Relaxed structures from a DFT study of a free-standing (001) film of 6 cation layers cut from polar orthorhombic (Pca21) HfO2; polar axis c, 1×2 cell, with 2 × (OH⁻ added on the positive face and H⁺ added on the negative face), doped with 2 In for Hf and 1 O vacancy per 52 Å² cell

They can include metastable forms, forms that only their symmetry keeps from distorting, and reference structures, such as a clean host or a free molecule. Many lattices were held, and may come from another functional. Learned potentials proposed many of the starting structures, and made any amorphous part.

A film (4 H, 22 Hf, 2 In and 49 O atoms), relaxed in r2SCAN+rVV10:
77
Lattice="5.0147 0 0 0 10.4495 0 0 0 30.2" pbc="T T F"
H 1.567 1.909 6.978
O 2.186 1.276 7.372
O 2.735 4.133 7.427
H 3.497 4.752 7.379
O 4.694 5.964 8.047
O 0.627 8.59 8.12
O 0.328 3.198 8.267
O 4.404 0.591 8.672
Hf 3.56 2.438 8.671
Hf 1.226 4.887 8.721
Hf 1.218 10.392 8.754
Hf 4.08 7.669 8.862
O 2.403 6.488 9.705
O 2.806 9.138 9.714
O 2.209 1.325 9.97
O 2.726 3.855 9.963
O 0.456 4.618 10.647
O 4.738 7.182 10.646
O 0.515 9.785 10.698
O 4.546 2.096 10.778
Hf 3.744 0.244 11.074
Hf 1.549 8.035 11.115
Hf 3.665 5.345 11.178
Hf 1.354 2.78 11.264
O 2.87 9.18 12.318
O 2.35 1.33 12.434
O 2.381 6.578 12.353
O 2.774 3.976 12.465
O 4.687 0.632 13.069
O 4.683 5.848 13.052
O 0.548 8.442 13.053
O 0.481 3.26 13.154
Hf 3.8 7.653 13.645
Hf 1.426 10.248 13.635
Hf 3.738 2.398 13.68
Hf 1.401 5.05 13.718
O 2.364 1.228 14.929
O 2.4 6.463 14.899
O 2.825 9.07 14.872
O 2.813 3.84 14.969
O 4.724 7.144 15.534
O 0.481 9.766 15.525
O 4.709 1.943 15.557
O 0.488 4.563 15.599
Hf 1.455 7.996 16.139
Hf 3.755 0.165 16.15
Hf 1.427 2.772 16.205
Hf 3.743 5.376 16.195
O 2.373 1.356 17.432
O 2.394 6.575 17.416
O 2.814 9.189 17.389
O 2.808 3.971 17.5
O 4.7 0.663 18.022
O 0.482 8.492 17.999
O 0.477 3.26 18.121
O 4.727 5.869 18.092
Hf 1.397 10.264 18.625
Hf 3.755 2.414 18.737
Hf 3.792 7.649 18.653
Hf 1.439 5.036 18.754
O 2.364 1.145 19.896
O 2.354 6.565 19.894
O 2.802 9.092 19.851
O 2.847 3.854 20.037
O 4.62 1.855 20.612
O 4.774 7.269 20.594
O 0.421 9.754 20.59
O 0.563 4.575 20.722
Hf 3.617 0.075 21.146
In 1.396 2.68 21.1
In 3.788 5.479 21.097
Hf 1.582 8.06 21.144
O 2.643 9.282 22.392
O 2.592 1.626 22.515
O 2.439 6.453 22.487
H 2.098 1.092 23.148
H 2.867 6.908 23.222

A film (4 H, 22 Hf, 2 In and 49 O atoms), relaxed in r2SCAN+rVV10:
77
Lattice="5.0147 0 0 0 10.4495 0 0 0 30.3" pbc="T T F"
H 1.577 1.941 7.003
O 2.198 1.306 7.391
O 2.75 4.16 7.445
H 3.512 4.779 7.397
O 4.709 5.991 8.065
O 0.642 8.617 8.138
O 0.341 3.226 8.281
O 4.418 0.619 8.684
Hf 3.575 2.465 8.688
Hf 1.241 4.914 8.738
Hf 1.232 10.42 8.771
Hf 4.094 7.696 8.88
O 2.417 6.515 9.718
O 2.82 9.166 9.733
O 2.223 1.351 9.991
O 2.739 3.88 9.981
O 0.471 4.643 10.666
O 4.751 7.208 10.664
O 0.526 9.812 10.711
O 4.56 2.124 10.791
Hf 3.758 0.273 11.094
Hf 1.562 8.064 11.129
Hf 3.68 5.369 11.193
Hf 1.368 2.805 11.285
O 2.882 9.21 12.336
O 2.395 6.604 12.361
O 2.363 1.358 12.46
O 2.789 4.001 12.481
O 4.704 0.662 13.079
O 4.696 5.87 13.072
O 0.563 8.472 13.062
O 0.493 3.287 13.179
Hf 3.754 2.421 13.705
Hf 1.424 5.078 13.732
Hf 3.812 7.683 13.653
Hf 1.436 10.275 13.655
O 2.418 6.496 14.898
O 2.835 9.1 14.896
O 2.375 1.252 14.964
O 2.831 3.86 14.981
O 4.755 7.162 15.512
O 0.473 9.798 15.534
O 4.718 1.968 15.589
O 0.538 4.587 15.643
Hf 3.751 0.186 16.206
Hf 1.441 2.77 16.234
Hf 3.787 5.41 16.171
Hf 1.458 8.048 16.151
O 2.434 6.6 17.381
O 2.789 9.22 17.432
O 2.354 1.378 17.483
O 2.85 3.983 17.491
O 0.445 8.509 17.992
O 4.688 0.708 18.061
O 4.748 5.893 18.065
O 0.466 3.323 18.22
Hf 1.523 5.119 18.596
Hf 3.791 7.647 18.735
Hf 1.366 10.252 18.705
Hf 3.731 2.423 18.804
O 2.271 6.553 19.845
O 2.743 9.061 19.902
O 2.319 1.16 19.958
O 2.632 3.94 20.112
O 4.578 1.92 20.629
O 4.704 7.133 20.612
O 0.332 9.712 20.603
Hf 3.556 0.051 21.199
In 1.336 2.677 21.252
Hf 1.534 7.972 21.257
In 3.577 5.507 21.379
O 0.308 4.457 21.912
H 0.962 5.196 22.194
O 2.017 6.359 22.416
O 2.596 9.282 22.41
O 2.603 1.612 22.565
H 2.174 1.153 23.297

A film (4 H, 22 Hf, 2 In and 49 O atoms), relaxed in r2SCAN+rVV10:
77
Lattice="5.0147 0 0 0 10.4495 0 0 0 30.3" pbc="T T F"
H 1.503 1.913 7.023
O 2.124 1.28 7.414
H 3.437 4.755 7.418
O 2.675 4.137 7.465
O 4.634 5.97 8.097
O 0.577 8.59 8.167
O 0.269 3.204 8.309
O 4.346 0.593 8.701
Hf 3.502 2.44 8.709
Hf 1.169 4.892 8.763
Hf 1.159 10.396 8.797
Hf 4.024 7.677 8.91
O 2.345 6.494 9.75
O 2.75 9.143 9.773
O 2.154 1.326 10.013
O 2.667 3.857 9.999
O 0.398 4.62 10.693
O 4.682 7.186 10.693
O 0.453 9.787 10.739
O 4.489 2.094 10.819
Hf 3.684 0.246 11.126
Hf 3.606 5.349 11.218
Hf 1.488 8.042 11.164
Hf 1.299 2.781 11.304
O 2.319 6.583 12.396
O 2.807 9.186 12.384
O 2.291 1.33 12.482
O 2.717 3.976 12.491
O 4.637 0.63 13.111
O 4.614 5.857 13.103
O 0.485 8.449 13.101
O 0.426 3.261 13.197
Hf 3.686 2.395 13.721
Hf 1.346 5.06 13.749
Hf 3.735 7.663 13.699
Hf 1.366 10.248 13.696
O 2.329 6.481 14.945
O 2.316 1.219 14.976
O 2.756 3.847 14.969
O 2.764 9.073 14.965
O 4.642 1.93 15.617
O 0.433 4.567 15.624
O 4.671 7.167 15.572
O 0.418 9.773 15.597
Hf 3.692 0.155 16.236
Hf 1.387 2.764 16.211
Hf 3.686 5.396 16.205
Hf 1.378 8.015 16.229
O 2.332 1.349 17.479
O 2.757 3.969 17.458
O 2.312 6.587 17.463
O 2.747 9.199 17.524
O 4.668 0.645 18.141
O 0.427 3.267 18.072
O 4.637 5.896 18.07
O 0.416 8.495 18.146
Hf 3.729 2.427 18.71
Hf 1.335 5.046 18.675
Hf 3.699 7.647 18.776
Hf 1.382 10.267 18.798
O 2.741 3.873 19.908
O 2.306 6.378 19.936
O 2.293 1.344 19.951
O 2.787 9.086 20.072
O 0.362 4.539 20.646
O 4.714 2.05 20.651
O 4.56 7.089 20.651
O 0.502 9.803 20.765
In 3.729 0.258 21.147
In 1.337 7.911 21.14
Hf 1.523 2.843 21.2
Hf 3.557 5.307 21.194
O 2.584 4.068 22.445
O 2.384 1.234 22.541
O 2.534 6.862 22.557
H 2.041 6.327 23.191
H 2.813 1.685 23.277

A film (4 H, 22 Hf, 2 In and 49 O atoms), relaxed in r2SCAN+rVV10:
77
Lattice="5.0147 0 0 0 10.4495 0 0 0 30.4" pbc="T T F"
H 1.676 1.985 6.991
O 2.289 1.353 7.397
H 3.584 4.84 7.407
O 2.823 4.221 7.459
O 4.782 6.053 8.057
O 0.716 8.676 8.181
O 0.418 3.284 8.282
O 4.495 0.671 8.728
Hf 3.652 2.534 8.707
Hf 1.306 4.975 8.746
Hf 1.319 0.037 8.789
Hf 4.159 7.745 8.887
O 2.481 6.578 9.737
O 2.899 9.224 9.737
O 2.292 1.427 9.991
O 2.805 3.951 9.996
O 0.523 4.714 10.667
O 4.815 7.281 10.676
O 4.637 2.194 10.774
O 0.643 9.892 10.762
Hf 3.861 0.34 11.073
Hf 1.629 8.107 11.134
Hf 3.734 5.435 11.24
Hf 1.432 2.892 11.291
O 2.958 9.27 12.328
O 2.474 1.432 12.423
O 2.433 6.679 12.384
O 2.825 4.075 12.509
O 4.784 0.701 13.078
O 4.745 5.957 13.086
O 0.52 3.335 13.175
O 0.591 8.573 13.163
Hf 1.58 10.371 13.522
Hf 3.84 7.736 13.727
Hf 3.812 2.445 13.773
Hf 1.449 5.123 13.775
O 2.292 1.282 14.931
O 2.478 6.484 14.913
O 2.733 9.188 14.931
O 2.83 3.878 15.011
O 4.743 1.903 15.551
O 4.692 7.309 15.593
O 0.498 4.629 15.664
Hf 1.45 2.75 16.208
Hf 3.728 5.482 16.23
In 3.695 0.138 16.308
In 1.455 8.093 16.29
O 0.562 9.975 16.946
O 2.777 4.034 17.513
O 2.251 6.567 17.507
O 2.537 1.421 17.613
O 2.875 9.109 17.789
O 0.345 3.199 17.958
O 4.598 6.034 18.115
Hf 1.257 5.011 18.557
Hf 1.432 10.308 18.829
Hf 3.669 2.643 18.964
Hf 3.536 7.578 19.019
O 0.298 8.59 19.308
O 4.823 0.936 19.624
O 2.236 3.816 19.962
O 2.065 6.328 19.997
O 2.382 1.335 20.143
O 2.564 9.09 20.387
O 4.71 3.875 20.499
O 4.412 6.715 20.889
Hf 0.975 7.896 21.191
Hf 3.166 5.088 21.292
Hf 3.747 0.258 21.423
Hf 1.222 2.531 21.467
O 0.047 9.346 22.116
O 4.602 1.789 22.247
O 2.177 3.888 22.522
O 2.111 6.692 22.518
O 2.111 0.792 22.596
H 1.38 0.173 22.771
H 1.86 6.433 23.409

A film (4 H, 22 Hf, 2 In and 49 O atoms), relaxed in r2SCAN+rVV10:
77
Lattice="5.0147 0 0 0 10.4495 0 0 0 30.1" pbc="T T F"
H 1.441 2.251 7.009
O 2.161 1.6 7.141
H 0.752 7.423 7.135
O 0.042 6.73 7.304
O 1.876 8.688 7.294
O 0.112 3.489 7.613
O 4.565 0.45 7.872
In 3.549 7.805 8.265
Hf 1.403 10.339 8.298
Hf 3.784 2.254 8.355
In 0.963 5.119 8.487
O 2.694 3.816 9.398
O 2.295 6.456 9.369
O 2.342 1.196 9.643
O 2.76 9.133 9.649
O 4.68 7.031 10.13
O 0.39 9.677 10.105
O 4.69 1.881 10.224
O 0.347 4.475 10.409
Hf 1.414 2.728 10.831
Hf 3.594 5.359 10.775
Hf 1.336 7.982 10.789
Hf 3.712 0.106 10.856
O 2.747 3.913 12.047
O 2.274 6.524 12.012
O 2.321 1.307 12.113
O 2.726 9.141 12.122
O 0.374 8.453 12.648
O 4.662 0.601 12.712
O 4.597 5.829 12.695
O 0.432 3.184 12.763
Hf 1.314 4.983 13.308
Hf 3.673 7.589 13.317
Hf 3.69 2.376 13.351
Hf 1.365 10.21 13.356
O 2.311 1.17 14.615
O 2.72 3.797 14.588
O 2.296 6.389 14.564
O 2.745 9 14.652
O 4.655 7.077 15.145
O 4.637 1.869 15.202
O 0.382 4.503 15.234
O 0.394 9.713 15.188
Hf 1.347 2.726 15.836
Hf 3.651 5.358 15.848
Hf 1.336 7.919 15.833
Hf 3.683 0.1 15.857
O 2.308 1.321 17.11
O 2.712 3.927 17.108
O 2.302 6.555 17.116
O 2.747 9.166 17.263
O 4.684 0.676 17.637
O 0.344 8.403 17.562
O 0.354 3.234 17.72
O 4.595 5.898 17.762
Hf 3.665 2.348 18.339
Hf 1.294 5.02 18.321
Hf 1.298 10.182 18.343
Hf 3.692 7.658 18.513
O 2.28 1.161 19.623
O 2.635 3.749 19.564
O 2.221 6.325 19.615
O 4.9 9.418 19.67
O 2.409 9.029 19.994
O 0.185 4.34 20.325
O 4.683 1.693 20.359
O 4.533 6.954 20.374
Hf 3.702 0.03 20.918
Hf 1.434 2.724 20.855
Hf 3.393 5.217 20.861
Hf 0.896 8.142 21.078
O 2.237 1.08 22.143
O 2.461 3.95 22.089
O 2.19 6.843 22.161
O 4.819 9.362 22.192
H 2.31 1.22 23.091
H 2.073 6.578 23.078

A film (4 H, 22 Hf, 2 In and 49 O atoms), relaxed in r2SCAN+rVV10:
77
Lattice="5.0147 0 0 0 10.4495 0 0 0 30.1" pbc="T T F"
H 1.452 2.288 7.024
H 1.251 8.008 7.019
O 2.172 1.624 7.141
O 1.925 8.719 7.204
O 0.06 6.758 7.358
O 0.169 3.472 7.608
O 4.582 0.486 7.879
In 3.647 7.768 8.324
Hf 1.405 10.406 8.31
Hf 3.795 2.313 8.355
In 0.934 5.197 8.43
O 2.71 3.848 9.388
O 2.291 6.495 9.412
O 2.338 1.228 9.636
O 2.77 9.169 9.566
O 0.41 9.697 10.083
O 4.694 1.906 10.216
O 4.656 7.093 10.273
O 0.349 4.512 10.368
Hf 3.723 0.13 10.832
Hf 1.416 2.778 10.816
Hf 3.597 5.378 10.784
Hf 1.369 7.995 10.794
O 2.752 3.933 12.042
O 2.275 6.54 12.034
O 2.336 1.331 12.093
O 2.748 9.161 12.083
O 4.679 0.618 12.686
O 0.441 3.211 12.74
O 4.598 5.825 12.726
O 0.409 8.476 12.667
Hf 3.705 2.395 13.336
Hf 1.33 5.007 13.32
Hf 3.702 7.605 13.306
Hf 1.386 10.235 13.34
O 2.335 1.193 14.601
O 2.74 3.815 14.58
O 2.318 6.414 14.568
O 2.774 9.026 14.627
O 4.678 7.103 15.142
O 4.663 1.89 15.18
O 0.406 4.523 15.239
O 0.425 9.742 15.181
Hf 3.709 0.122 15.842
Hf 1.37 2.744 15.831
Hf 3.673 5.382 15.842
Hf 1.363 7.945 15.82
O 2.336 1.342 17.098
O 2.737 3.948 17.1
O 2.326 6.58 17.112
O 2.773 9.188 17.246
O 4.711 0.699 17.622
O 0.37 8.425 17.552
O 0.381 3.253 17.716
O 4.618 5.919 17.756
Hf 3.689 2.369 18.331
Hf 1.318 5.043 18.314
Hf 1.323 10.203 18.329
Hf 3.716 7.68 18.502
O 2.305 1.182 19.612
O 2.662 3.772 19.556
O 2.244 6.347 19.609
O 4.927 9.442 19.659
O 2.436 9.049 19.979
O 0.211 4.362 20.318
O 4.708 1.715 20.351
O 4.558 6.977 20.363
Hf 1.46 2.745 20.846
Hf 3.729 0.051 20.907
Hf 3.419 5.239 20.853
Hf 0.923 8.163 21.066
O 2.263 1.101 22.133
O 2.487 3.971 22.079
O 2.216 6.867 22.153
O 4.845 9.382 22.181
H 2.333 1.237 23.081
H 2.102 6.608 23.071

A film (4 H, 22 Hf, 2 In and 49 O atoms), relaxed in r2SCAN+rVV10:
77
Lattice="5.0147 0 0 0 10.4495 0 0 0 30.1" pbc="T T F"
H 3.777 0.201 7.019
H 3.575 4.933 7.026
O 2.855 4.27 7.142
O 3.102 0.912 7.202
O 4.967 9.401 7.364
O 4.857 6.116 7.614
O 0.444 3.131 7.872
Hf 3.622 2.6 8.306
In 1.381 10.412 8.327
Hf 1.231 4.956 8.356
In 4.095 7.841 8.437
O 2.317 6.494 9.39
O 2.739 9.141 9.419
O 2.259 1.365 9.562
O 2.688 3.87 9.637
O 4.62 1.892 10.079
O 0.332 4.546 10.214
O 0.376 9.735 10.28
O 4.677 7.162 10.378
Hf 3.663 0.191 10.794
Hf 1.306 2.774 10.834
Hf 3.612 5.42 10.816
Hf 1.434 8.023 10.791
O 2.272 6.571 12.045
O 2.759 9.186 12.045
O 2.291 1.357 12.071
O 2.691 3.978 12.099
O 4.635 0.675 12.661
O 0.36 3.262 12.704
O 4.595 5.846 12.718
O 0.445 8.469 12.748
Hf 3.64 2.431 13.339
Hf 1.319 5.037 13.347
Hf 3.707 7.64 13.313
Hf 1.337 10.258 13.312
O 2.286 1.222 14.59
O 2.696 3.837 14.613
O 2.306 6.445 14.576
O 2.756 9.066 14.608
O 4.622 1.926 15.173
O 0.369 4.547 15.248
O 4.654 7.125 15.155
O 0.398 9.784 15.178
Hf 3.674 0.157 15.831
Hf 1.325 2.766 15.848
Hf 1.341 7.986 15.807
Hf 3.642 5.41 15.863
O 2.305 1.369 17.098
O 2.699 3.979 17.118
O 2.287 6.614 17.115
O 2.739 9.22 17.234
O 0.336 8.457 17.541
O 4.679 0.735 17.616
O 0.343 3.286 17.728
O 4.579 5.948 17.769
Hf 3.652 2.397 18.339
Hf 1.285 5.077 18.322
Hf 1.287 10.23 18.322
Hf 3.685 7.716 18.502
O 2.265 1.212 19.611
O 2.623 3.803 19.566
O 2.204 6.38 19.618
O 4.889 9.467 19.651
O 2.399 9.079 19.971
O 4.67 1.742 20.35
O 0.171 4.391 20.333
O 4.519 7.007 20.365
Hf 3.692 0.078 20.904
Hf 1.421 2.775 20.852
Hf 3.38 5.269 20.862
Hf 0.889 8.188 21.061
O 2.228 1.126 22.132
O 2.448 3.999 22.088
O 2.179 6.901 22.159
O 4.812 9.411 22.175
H 2.298 1.259 23.081
H 2.068 6.652 23.08
